Relaxed structures from a DFT study of a Si dangling bond (backed by three Si, a centre of the Pb family) near the interface of SiO2 on Si(001)

They can include metastable forms and reference structures, such as a clean host or a free molecule. Learned potentials proposed many of the starting structures, and made any amorphous part.

A reaction's end (H7O86Si166, charge +1), relaxed in r2SCAN:
259
Lattice="12.1738 0 0 0 12.1738 0 -0.3008 0.1299 29.8115" pbc="T T T"
O 0.978 8.326 0
O 5.985 6.071 0.104
Si 9.369 11.249 0.111
O 3.821 1.39 0.213
Si 2.474 8.948 0.401
Si 2.271 0.925 0.539
O 10.427 10.087 0.478
Si 4.497 5.552 0.638
Si 11.739 7.677 0.63
Si 7.124 10.566 0.629
Si 5.299 1.923 0.698
Si 11.918 3.91 0.729
Si 7.472 6.619 0.674
Si 9.57 3.284 0.889
O 9.889 0.303 1.014
Si 2.334 10.982 1.678
Si 3.529 7.34 1.824
Si 6.124 0.081 1.924
Si 1.125 2.436 1.948
Si 7.213 8.591 1.934
Si 10.918 9.432 1.922
Si 8.425 4.965 2.035
Si 12.112 5.869 1.982
Si 4.832 3.737 2.071
Si 9.671 1.396 2.216
Si 4.183 11.562 3.145
Si 5.335 8.011 3.241
Si 0.525 10.419 3.161
Si 2.928 3.143 3.315
Si 1.774 6.642 3.259
Si 9.05 9.095 3.331
Si 7.814 0.691 3.433
Si 11.591 1.785 3.449
Si 6.653 4.286 3.411
Si 10.258 5.556 3.386
Si 1.133 8.551 4.541
Si 3.554 1.222 4.562
Si 6.001 6.182 4.643
Si 4.761 9.806 4.629
Si 10.885 3.681 4.694
Si 2.373 4.92 4.723
Si 8.451 10.964 4.669
Si -0.039 12.111 4.721
Si 7.214 2.484 4.789
Si 9.661 7.345 4.76
Si 1.788 0.612 6.018
Si 5.339 1.837 6.021
Si 0.528 4.309 6.048
Si 4.209 5.532 6.039
Si 11.53 7.975 6.019
Si 2.937 9.159 5.972
Si 6.603 10.372 6.011
Si 10.27 11.56 6.047
Si 9.073 3.075 6.08
Si 7.809 6.739 6.06
Si 9.677 1.231 7.4
Si 1.149 2.457 7.369
Si 4.783 3.68 7.382
Si 8.436 4.907 7.414
Si -0.067 6.139 7.392
Si 3.574 7.358 7.378
Si 7.213 8.564 7.411
Si 10.885 9.759 7.42
Si 2.364 10.968 7.381
Si 5.993 12.198 7.38
Si 7.829 0.64 8.736
Si 11.501 1.86 8.746
Si 2.962 3.082 8.74
Si 1.759 6.731 8.748
Si 4.178 11.576 8.747
Si 6.606 4.275 8.758
Si 10.276 5.528 8.751
Si 5.395 7.944 8.768
Si 9.049 9.15 8.776
Si 0.536 10.398 8.759
Si -0.072 0.056 10.121
Si 3.564 1.248 10.091
Si 7.239 2.462 10.114
Si 10.903 3.698 10.107
Si 2.376 4.904 10.111
Si 5.994 6.099 10.131
Si 9.643 7.31 10.141
Si 1.127 8.553 10.095
Si 4.791 9.77 10.119
Si 8.441 11.001 10.108
Si 5.397 1.841 11.441
Si 2.95 9.148 11.444
Si 1.751 0.662 11.485
Si 9.069 3.105 11.467
Si 0.573 4.283 11.475
Si 4.176 5.5 11.516
Si 7.818 6.683 11.514
Si 11.484 7.937 11.463
Si 6.612 10.401 11.47
Si 10.263 11.632 11.465
Si 9.687 1.308 12.831
Si 4.814 3.638 12.836
Si -0.037 6.106 12.814
Si 7.198 8.554 12.799
Si 10.835 9.773 12.78
Si 2.335 10.966 12.778
Si 5.998 12.228 12.838
Si 1.182 2.486 12.892
Si 8.46 4.869 12.921
Si 3.534 7.352 12.85
Si 8.995 9.204 14.137
Si 0.501 10.34 14.102
Si 4.143 11.556 14.143
Si 7.835 0.75 14.167
Si 11.499 1.916 14.228
Si 10.36 5.52 14.204
Si 1.735 6.729 14.25
Si 5.36 8.007 14.17
Si 3.068 2.991 14.269
Si 6.592 4.193 14.267
Si 6.041 6.163 15.446
Si -0.102 12.168 15.435
Si 9.732 7.411 15.457
Si 8.376 11.075 15.45
Si 3.596 1.105 15.643
Si 2.459 4.86 15.567
Si 1.048 8.565 15.581
Si 4.774 9.797 15.585
Si 10.929 3.728 15.66
Si 7.172 2.39 15.769
Si 7.967 6.6 16.683
Si 10.28 11.456 16.743
Si 1.768 0.134 16.823
Si 4.205 5.856 16.829
Si 2.817 9.389 16.846
Si 6.456 10.938 16.798
Si 8.904 3.563 16.919
Si 11.252 8.48 16.916
Si 5.546 1.052 17.015
Si 0.672 4.348 16.972
O 8.271 5.066 17.169
O 10.733 9.975 17.28
O 2.314 10.854 17.351
O 0.441 5.818 17.632
H 5.178 4.367 17.654
H 10.032 0.171 17.91
O 7.817 7.629 17.93
H 4.545 4.385 18.111
O 1.265 0.802 18.221
O 1.06 3.389 18.234
O 3.035 8.473 18.215
O 6.907 10.183 18.199
O 11.354 7.867 18.426
O 9.262 3.12 18.454
Si 4.128 7.38 18.703
Si 7.037 8.702 18.843
Si 11.745 6.376 18.881
O 10.416 5.478 19.013
O 5.526 8.129 18.989
Si 1.597 2.119 19.077
Si 4.617 1.349 19.218
O 3.218 2.224 19.232
Si 9.702 4.164 19.629
O 4.314 12.026 19.806
O 3.748 6.605 20.069
O 5.632 2.143 20.201
O 0.47 6.395 20.202
O 7.854 8.812 20.222
O 0.815 1.992 20.486
O 10.795 3.428 20.523
O 8.423 4.658 20.451
H 2.126 11.017 20.605
O 6.071 5.694 20.807
O 10.607 0.878 21.137
O 8.009 1.458 21.062
O 8.744 11.139 21.131
Si 3.464 11.403 21.064
Si 11.555 2.2 21.216
Si 4.693 6.335 21.385
Si 6.571 2.025 21.522
Si 7.284 4.926 21.546
Si 8.129 9.703 21.55
Si 9.126 0.441 21.649
H 1.907 8.744 21.573
Si 0.564 6.933 21.721
O 4.174 10.09 21.684
O 11.349 7.697 22.037
O 1.855 7.874 21.974
O 6.76 3.508 22.134
O 5.067 7.703 22.144
O 3.349 0.364 22.207
O 3.99 5.238 22.329
O 6.706 9.841 22.291
O 9.186 9.025 22.543
O 5.869 1.064 22.632
Si 5.23 9.25 22.575
O 0.743 5.639 22.662
O 11.783 2.636 22.754
O 7.787 5.849 22.777
Si 4.347 1.138 23.217
O 3.913 2.685 23.163
O 9.966 4.552 23.207
Si 10.408 8.242 23.228
O 9.03 0.54 23.261
Si 3.871 4.228 23.592
Si 10.993 3.498 23.88
Si 8.969 5.646 23.869
O 9.783 7.02 24.094
Si 1.065 5.285 24.203
O 11.301 9.157 24.227
O 4.981 9.411 24.172
O 2.446 4.478 24.295
O 11.294 0.23 24.464
Si 9.842 0.923 24.598
O 4.25 0.446 24.681
O 5.042 4.504 24.681
O 10.084 2.51 24.771
O -0.104 4.31 24.77
O 1.138 6.654 25.037
O 1.698 11.991 24.959
O 4.814 7.041 25.114
O 8.398 5.118 25.272
Si 5.438 8.496 25.439
O 7.065 8.49 25.587
Si 0.222 12.158 25.609
Si 11.182 9.38 25.841
Si 3.088 12.273 25.761
O 9.048 0.42 25.886
Si 4.949 5.616 25.858
O 9.586 9.425 26.086
O -0.241 10.752 26.308
Si 1.118 7.374 26.483
O 2.26 8.521 26.494
O 0.317 1.321 26.561
O 11.863 8.133 26.638
Si 8.071 9.257 26.612
O 2.913 1.395 26.726
Si 7.752 5.069 26.747
O 6.283 5.741 26.749
O 3.314 11.001 26.724
O 3.673 5.26 26.763
O 7.446 10.738 26.821
O 4.82 8.967 26.863
O 7.458 3.544 27.177
Si 3.327 9.473 27.248
Si 8.269 12.083 27.184
Si 1.561 1.93 27.454
O 1.754 3.551 27.611
O 1.385 6.21 27.599
O 7.266 1.028 27.757
Si 2.479 5.008 27.814
O 8.735 5.861 27.768
O 8.172 8.456 28.011
Si 7.286 2.51 28.399
O 9.324 11.723 28.356
Si 8.745 7.146 28.79
O 3.029 9.375 28.838
O 1.276 1.212 28.881
H -0.152 4.28 29.133
O 5.896 2.612 29.24
H 6.033 10.478 29.2
O 8.564 2.792 29.343
O 3.168 5.153 29.275
O 10.275 7.421 29.32

A reaction's end (H7O86Si166, charge +1), relaxed in HSE06:
259
Lattice="12.1738 0 0 0 12.1738 0 -0.3008 0.1299 29.8115" pbc="T T T"
O 0.974 8.33 0.029
O 5.989 6.08 0.128
Si 9.374 11.26 0.135
O 3.823 1.378 0.248
Si 2.466 8.956 0.422
O 10.438 10.113 0.511
Si 2.273 0.923 0.568
Si 4.5 5.56 0.646
Si 5.301 1.916 0.721
Si 7.473 6.625 0.698
Si 11.733 7.684 0.652
Si 7.133 10.571 0.657
Si 11.915 3.912 0.764
Si 9.57 3.296 0.924
O 9.875 0.329 1.019
Si 2.333 10.982 1.705
Si 3.529 7.344 1.834
Si 6.125 0.079 1.949
Si 10.92 9.438 1.944
Si 1.126 2.436 1.971
Si 12.11 5.876 2.003
Si 7.216 8.595 1.956
Si 4.831 3.741 2.078
Si 8.425 4.976 2.062
Si 9.668 1.403 2.237
Si 0.529 10.417 3.183
Si 4.185 11.559 3.163
Si 2.931 3.145 3.326
Si 1.778 6.644 3.27
Si 5.333 8.012 3.253
Si 9.052 9.095 3.348
Si 6.65 4.287 3.423
Si 10.259 5.561 3.405
Si 7.815 0.691 3.453
Si 11.592 1.782 3.462
Si 3.557 1.223 4.569
Si 6.001 6.183 4.65
Si 1.139 8.55 4.553
Si 4.762 9.805 4.641
Si 10.888 3.681 4.7
Si 2.376 4.921 4.731
Si 8.453 10.963 4.682
Si -0.039 12.11 4.735
Si 7.214 2.487 4.8
Si 9.663 7.348 4.776
Si 1.791 0.612 6.021
Si 5.34 1.836 6.025
Si 0.531 4.308 6.05
Si 4.212 5.532 6.045
Si 11.536 7.974 6.026
Si 2.94 9.157 5.98
Si 6.605 10.37 6.018
Si 9.076 3.078 6.083
Si 7.809 6.739 6.065
Si 10.271 11.559 6.054
Si 9.679 1.232 7.397
Si 1.153 2.457 7.367
Si 4.786 3.678 7.382
Si 8.44 4.908 7.415
Si -0.063 6.137 7.392
Si 3.576 7.356 7.381
Si 7.214 8.562 7.412
Si 10.89 9.758 7.42
Si 2.367 10.969 7.381
Si 5.995 12.197 7.38
Si 7.833 0.64 8.729
Si 11.504 1.86 8.738
Si 2.966 3.079 8.735
Si 10.281 5.527 8.747
Si 1.761 6.728 8.745
Si 4.181 11.575 8.744
Si 6.611 4.274 8.754
Si 5.396 7.941 8.765
Si 9.054 9.146 8.768
Si 0.54 10.398 8.755
Si -0.067 0.057 10.11
Si 3.57 1.247 10.083
Si 7.244 2.46 10.106
Si 10.906 3.694 10.097
Si 2.38 4.899 10.102
Si 5.997 6.095 10.122
Si 9.65 7.31 10.131
Si 1.131 8.552 10.085
Si 4.792 9.769 10.111
Si 8.448 10.999 10.091
Si 5.401 1.846 11.432
Si 2.953 9.14 11.432
Si 6.623 10.395 11.445
Si 10.269 11.629 11.448
Si 1.754 0.664 11.471
Si 9.073 3.102 11.457
Si 0.574 4.277 11.459
Si 4.177 5.497 11.502
Si 7.825 6.679 11.493
Si 11.49 7.936 11.453
Si 9.693 1.298 12.813
Si 4.815 3.64 12.827
Si -0.028 6.103 12.79
Si 3.539 7.346 12.833
Si 7.202 8.55 12.768
Si 10.848 9.779 12.766
Si 2.335 10.964 12.756
Si 6.014 12.223 12.805
Si 1.191 2.484 12.877
Si 8.454 4.865 12.9
Si 7.84 0.742 14.147
Si 5.386 7.971 14.134
Si 9.001 9.199 14.102
Si 0.513 10.339 14.097
Si 4.163 11.54 14.095
Si 11.508 1.903 14.206
Si 10.359 5.52 14.163
Si 1.741 6.698 14.224
Si 3.056 3.022 14.261
Si 6.584 4.227 14.254
Si 9.727 7.405 15.417
Si 8.39 11.065 15.423
Si -0.087 12.169 15.443
Si 5.989 6.162 15.465
Si 1.058 8.538 15.54
Si 4.782 9.77 15.514
Si 3.604 1.097 15.574
Si 10.916 3.72 15.61
Si 2.508 4.898 15.58
Si 7.172 2.403 15.719
Si 7.949 6.596 16.63
Si 6.455 10.891 16.743
Si 10.29 11.429 16.729
Si 1.836 0.085 16.776
Si 2.849 9.328 16.786
Si 5.559 1.018 16.921
Si 8.894 3.567 16.875
Si 0.67 4.337 16.883
Si 11.261 8.454 16.869
Si 4.315 5.575 16.986
O 8.292 5.071 17.117
O 10.753 9.949 17.244
O 2.351 10.8 17.286
O 0.412 5.756 17.624
H 4.794 4.345 17.695
H 10.037 0.123 17.91
O 7.846 7.633 17.886
O 1.042 3.321 18.143
O 3.095 8.412 18.135
O 1.505 0.742 18.25
O 6.866 10.153 18.161
O 9.221 3.112 18.416
O 11.355 7.834 18.378
Si 4.161 7.29 18.634
Si 11.704 6.342 18.841
Si 7.033 8.672 18.803
Si 1.497 2.1 19.044
O 10.362 5.469 18.98
O 5.549 8.057 18.968
Si 4.731 1.231 19.162
O 3.205 2.297 19.375
Si 9.653 4.158 19.584
O 4.245 12.004 19.782
H 3.449 3.052 19.93
O 3.72 6.689 20.103
O 5.61 2.094 20.198
O 0.393 6.317 20.183
O 7.845 8.822 20.185
O 0.746 1.981 20.446
O 8.391 4.639 20.438
O 10.744 3.413 20.48
H 2.093 10.986 20.631
O 6.07 5.731 20.805
H 2.391 7.933 21.04
O 10.569 0.872 21.142
O 7.982 1.446 21.089
O 8.71 11.138 21.142
Si 3.423 11.378 21.084
Si 11.489 2.205 21.203
Si 4.694 6.36 21.379
Si 6.552 2.017 21.538
Si 7.267 4.93 21.532
Si 8.118 9.683 21.526
Si 9.099 0.425 21.673
Si 0.526 6.957 21.658
O 1.708 8.051 21.705
O 4.208 10.123 21.708
O 6.704 3.517 22.095
O 11.318 7.67 22.056
O 3.335 0.385 22.184
O 5.013 7.703 22.195
O 3.986 5.214 22.271
O 6.71 9.794 22.294
O 9.184 9.018 22.512
O 5.842 1.075 22.646
O 0.783 5.7 22.639
Si 5.227 9.252 22.603
O 11.76 2.66 22.719
O 7.767 5.819 22.782
O 3.891 2.699 23.136
Si 4.315 1.147 23.218
O 9.957 4.566 23.21
Si 10.383 8.237 23.229
O 9.027 0.541 23.281
Si 3.866 4.245 23.569
Si 10.991 3.517 23.865
Si 8.948 5.644 23.877
O 9.732 7.03 24.095
Si 1.072 5.322 24.174
O 11.267 9.15 24.232
O 4.994 9.419 24.197
O 2.446 4.506 24.263
O 11.294 0.247 24.482
Si 9.844 0.936 24.614
O 5.036 4.535 24.645
O 4.215 0.466 24.679
O -0.091 4.333 24.725
O 10.095 2.523 24.759
O 1.149 6.672 25.03
O 1.684 11.999 24.974
O 4.803 7.056 25.152
O 8.395 5.108 25.283
Si 5.433 8.508 25.473
O 7.055 8.503 25.629
Si 0.213 12.157 25.63
Si 11.172 9.371 25.845
Si 3.07 12.28 25.775
O 9.055 0.448 25.907
Si 4.941 5.614 25.856
O 9.583 9.413 26.111
O -0.254 10.745 26.303
Si 1.125 7.375 26.484
O 2.259 8.524 26.514
O 0.315 1.307 26.595
O 11.868 8.129 26.631
Si 8.071 9.267 26.644
O 2.904 1.396 26.741
O 3.674 5.216 26.749
O 6.277 5.724 26.738
O 3.303 11.006 26.727
Si 7.751 5.071 26.76
O 7.463 10.756 26.833
O 4.808 8.986 26.887
O 7.463 3.553 27.207
Si 8.283 12.098 27.207
Si 3.314 9.485 27.269
Si 1.558 1.925 27.483
O 1.752 3.545 27.634
O 1.398 6.2 27.581
O 7.285 1.043 27.778
Si 2.487 5 27.816
O 8.72 5.886 27.77
O 8.168 8.473 28.042
Si 7.293 2.52 28.43
O 9.329 11.726 28.378
Si 8.741 7.156 28.81
O 1.285 1.21 28.908
O 3.009 9.397 28.854
H -0.163 4.276 29.166
H 6.045 10.485 29.228
O 5.9 2.598 29.264
O 3.185 5.172 29.266
O 10.268 7.427 29.342
O 8.561 2.821 29.375

A reaction's end (H7O86Si166, charge +1), relaxed in HSE06:
259
Lattice="12.1738 0 0 0 12.1738 0 -0.3008 0.1299 29.8115" pbc="T T T"
O 0.977 8.325 0.031
O 5.989 6.078 0.131
Si 9.376 11.257 0.132
O 3.827 1.374 0.252
Si 2.471 8.948 0.415
O 10.438 10.108 0.513
Si 2.276 0.919 0.566
Si 4.5 5.555 0.647
Si 5.307 1.912 0.719
Si 7.475 6.622 0.696
Si 11.735 7.681 0.652
Si 7.135 10.567 0.655
Si 11.916 3.908 0.764
Si 9.571 3.291 0.923
O 9.876 0.322 1.024
Si 2.336 10.977 1.7
Si 3.53 7.339 1.835
Si 6.127 0.074 1.949
Si 10.921 9.434 1.945
Si 1.127 2.432 1.971
Si 12.11 5.872 2.004
Si 7.216 8.591 1.955
Si 4.833 3.736 2.077
Si 8.425 4.972 2.06
Si 9.668 1.399 2.238
Si 0.531 10.414 3.182
Si 4.185 11.556 3.161
Si 2.932 3.142 3.326
Si 1.777 6.641 3.271
Si 5.334 8.01 3.253
Si 9.052 9.092 3.349
Si 6.651 4.285 3.423
Si 10.259 5.558 3.405
Si 7.815 0.688 3.454
Si 11.592 1.779 3.463
Si 3.555 1.22 4.568
Si 1.137 8.547 4.554
Si 4.761 9.802 4.641
Si 10.886 3.677 4.701
Si 2.374 4.918 4.731
Si 6 6.18 4.65
Si 8.452 10.96 4.683
Si -0.039 12.106 4.735
Si 7.212 2.483 4.8
Si 9.662 7.344 4.776
Si 1.79 0.61 6.022
Si 5.338 1.834 6.026
Si 4.21 5.53 6.045
Si 11.533 7.973 6.028
Si 2.938 9.155 5.981
Si 6.603 10.368 6.019
Si 9.073 3.074 6.084
Si 0.529 4.306 6.051
Si 7.807 6.737 6.066
Si 10.27 11.556 6.056
Si 9.676 1.229 7.4
Si 1.149 2.455 7.368
Si 4.782 3.677 7.382
Si 8.436 4.904 7.415
Si -0.066 6.135 7.393
Si 3.574 7.354 7.382
Si 7.212 8.56 7.414
Si 10.886 9.756 7.424
Si 2.364 10.966 7.383
Si 5.992 12.195 7.381
Si 7.829 0.638 8.732
Si 11.501 1.858 8.742
Si 2.962 3.079 8.736
Si 10.276 5.524 8.747
Si 1.759 6.727 8.746
Si 4.177 11.573 8.745
Si 6.606 4.271 8.755
Si 5.395 7.94 8.767
Si 9.048 9.146 8.774
Si 0.536 10.397 8.757
Si -0.073 0.055 10.114
Si 3.563 1.245 10.084
Si 7.239 2.459 10.107
Si 10.902 3.695 10.1
Si 2.375 4.899 10.104
Si 5.994 6.093 10.124
Si 9.641 7.305 10.133
Si 1.126 8.55 10.086
Si 4.79 9.768 10.112
Si 8.441 10.999 10.1
Si 5.396 1.838 11.431
Si 11.481 7.934 11.45
Si 2.949 9.144 11.431
Si 1.748 0.662 11.474
Si 9.068 3.102 11.456
Si 0.572 4.278 11.463
Si 4.175 5.495 11.505
Si 7.817 6.677 11.503
Si 6.612 10.4 11.456
Si 10.262 11.631 11.454
Si 9.685 1.306 12.817
Si 4.811 3.635 12.823
Si -0.04 6.103 12.794
Si 3.532 7.347 12.831
Si 7.196 8.552 12.777
Si 10.834 9.771 12.762
Si 2.332 10.963 12.76
Si 5.999 12.225 12.822
Si 1.18 2.483 12.88
Si 8.457 4.863 12.908
Si 5.36 8.003 14.142
Si 8.991 9.204 14.111
Si 0.5 10.335 14.082
Si 4.141 11.553 14.117
Si 7.833 0.749 14.151
Si 11.497 1.911 14.212
Si 10.359 5.515 14.182
Si 1.731 6.724 14.224
Si 3.065 2.987 14.255
Si 6.589 4.186 14.251
Si 6.042 6.162 15.416
Si 9.729 7.409 15.423
Si 8.378 11.072 15.426
Si -0.103 12.16 15.413
Si 2.447 4.861 15.541
Si 3.595 1.095 15.618
Si 10.925 3.725 15.639
Si 1.05 8.558 15.554
Si 4.772 9.794 15.55
Si 7.165 2.383 15.754
Si 7.966 6.601 16.652
Si 10.283 11.442 16.719
Si 1.77 0.12 16.797
Si 4.202 5.852 16.804
Si 2.822 9.38 16.814
Si 6.452 10.933 16.761
Si 8.897 3.566 16.895
Si 11.252 8.467 16.881
Si 5.537 1.036 16.994
Si 0.669 4.338 16.953
O 8.268 5.067 17.13
O 10.739 9.961 17.242
O 2.319 10.842 17.314
H 5.162 4.395 17.57
O 0.439 5.794 17.633
H 10.036 0.148 17.891
O 7.819 7.633 17.896
H 4.517 4.397 18.022
O 1.275 0.783 18.197
O 1.073 3.361 18.191
O 3.051 8.459 18.174
O 6.895 10.175 18.16
O 9.242 3.127 18.43
O 11.345 7.849 18.385
Si 4.137 7.373 18.681
Si 7.039 8.702 18.811
Si 11.734 6.369 18.864
O 10.41 5.47 19.003
O 5.536 8.115 18.959
Si 1.599 2.101 19.051
Si 4.609 1.321 19.209
O 3.219 2.208 19.214
Si 9.694 4.156 19.61
O 4.286 12.01 19.808
O 3.767 6.595 20.044
O 5.638 2.097 20.185
O 0.446 6.407 20.19
O 7.854 8.826 20.187
O 0.805 1.978 20.452
O 10.785 3.402 20.488
O 8.428 4.649 20.45
H 2.115 11 20.642
O 6.089 5.703 20.804
O 10.604 0.865 21.134
O 8.005 1.435 21.082
O 8.747 11.128 21.142
Si 3.458 11.396 21.083
Si 11.551 2.187 21.191
Si 4.702 6.33 21.367
Si 6.563 2.003 21.515
Si 7.287 4.912 21.54
Si 8.124 9.691 21.531
H 1.812 8.815 21.575
Si 9.13 0.426 21.661
Si 0.553 6.955 21.702
O 4.179 10.095 21.704
O 1.825 7.924 21.922
O 11.337 7.701 22.036
O 6.745 3.494 22.101
O 5.047 7.694 22.139
O 3.348 0.361 22.219
O 4.002 5.221 22.297
O 6.703 9.814 22.272
O 9.172 9.001 22.522
O 5.86 1.064 22.638
O 0.763 5.669 22.644
Si 5.229 9.236 22.577
O 11.783 2.637 22.721
O 7.782 5.809 22.789
Si 4.342 1.139 23.227
O 3.909 2.683 23.171
O 9.972 4.545 23.209
Si 10.39 8.233 23.223
O 9.051 0.526 23.272
Si 3.879 4.232 23.573
Si 11.009 3.492 23.86
Si 8.969 5.627 23.874
O 9.767 7.01 24.082
Si 1.077 5.298 24.179
O 11.271 9.15 24.227
O 5.001 9.392 24.174
O 2.459 4.499 24.27
O 11.309 0.23 24.482
Si 9.859 0.921 24.607
O 4.245 0.452 24.693
O -0.082 4.308 24.733
O 5.047 4.518 24.658
O 10.11 2.506 24.76
O 1.146 6.655 25.028
O 1.702 11.989 24.977
O 4.814 7.042 25.146
O 8.419 5.106 25.288
Si 5.441 8.495 25.457
O 7.063 8.498 25.62
Si 0.229 12.146 25.629
Si 11.179 9.365 25.842
Si 3.089 12.273 25.776
O 9.067 0.431 25.9
Si 4.954 5.603 25.857
O 9.591 9.406 26.111
O -0.24 10.734 26.304
Si 1.129 7.364 26.477
O 2.263 8.516 26.506
O 0.327 1.297 26.594
O 11.873 8.12 26.626
Si 8.076 9.26 26.638
O 2.917 1.388 26.746
O 6.292 5.721 26.738
O 3.31 10.999 26.736
Si 7.764 5.064 26.758
O 3.69 5.216 26.761
O 7.47 10.748 26.835
O 4.813 8.977 26.872
O 7.472 3.547 27.206
Si 8.292 12.091 27.2
Si 3.321 9.474 27.26
Si 1.569 1.919 27.479
O 1.761 3.539 27.634
O 1.405 6.195 27.581
O 7.294 1.036 27.773
Si 2.494 4.995 27.814
O 8.73 5.874 27.778
O 8.171 8.463 28.037
Si 7.299 2.513 28.425
O 9.334 11.724 28.378
Si 8.744 7.15 28.807
O 3.017 9.378 28.849
O 1.29 1.21 28.908
H -0.159 4.273 29.167
H 6.043 10.48 29.228
O 5.906 2.59 29.262
O 3.182 5.166 29.272
O 10.269 7.423 29.345
O 8.564 2.813 29.376
